Relaxed crystal structures

FeAlF5 (Immm), relaxed in PBE:
{"group": "Immm", "cell": {"a": 3.615, "b": 6.314, "c": 7.519}, "sites": [["Fe", "2a", 0, 0, 0], ["Al", "2c", 0.5, 0.5, 0], ["F", "2d", 0.5, 0, 0.5], ["F", "4h", 0, 0.2911, 0.5], ["F", "4i", 0, 0, 0.258]]}

SrFeF4 (I4/mcm), relaxed in PBE:
{"group": "I4/mcm", "cell": {"a": 5.818, "c": 10.896}, "sites": [["Sr", "4a", 0, 0, 0.25], ["Fe", "4d", 0, 0.5, 0], ["F", "16l", 0.1711, 0.6711, 0.1271]]}

CsFeF3 (Imm2), relaxed in PBE:
{"group": "Imm2", "cell": {"a": 6.54, "b": 10.293, "c": 11.33}, "sites": [["Cs", "2a", 0, 0, 0], ["Cs", "2b", 0, 0.5, 0.002], ["Cs", "4d", 0, 0.2474, 0.667], ["Fe", "4d", 0, 0.117, 0.3344], ["Fe", "4d", 0, 0.3832, 0.3325], ["F", "2a", 0, 0, 0.4883], ["F", "2b", 0, 0.5, 0.4816], ["F", "4c", 0.2138, 0, 0.2503], ["F", "4c", 0.2601, 0, 0.7719], ["F", "4d", 0, 0.2588, 0.1918], ["F", "8e", 0.2119, 0.2455, 0.4033]]}

Sr2FeF6 (Cmce), relaxed in PBE:
{"group": "Cmce", "cell": {"a": 16.792, "b": 5.841, "c": 5.835}, "sites": [["Sr", "8d", 0.3367, 0, 0], ["Fe", "4a", 0, 0, 0], ["F", "8e", 0.25, 0.2587, 0.25], ["F", "16g", 0.083, 0.1686, 0.1694]]}
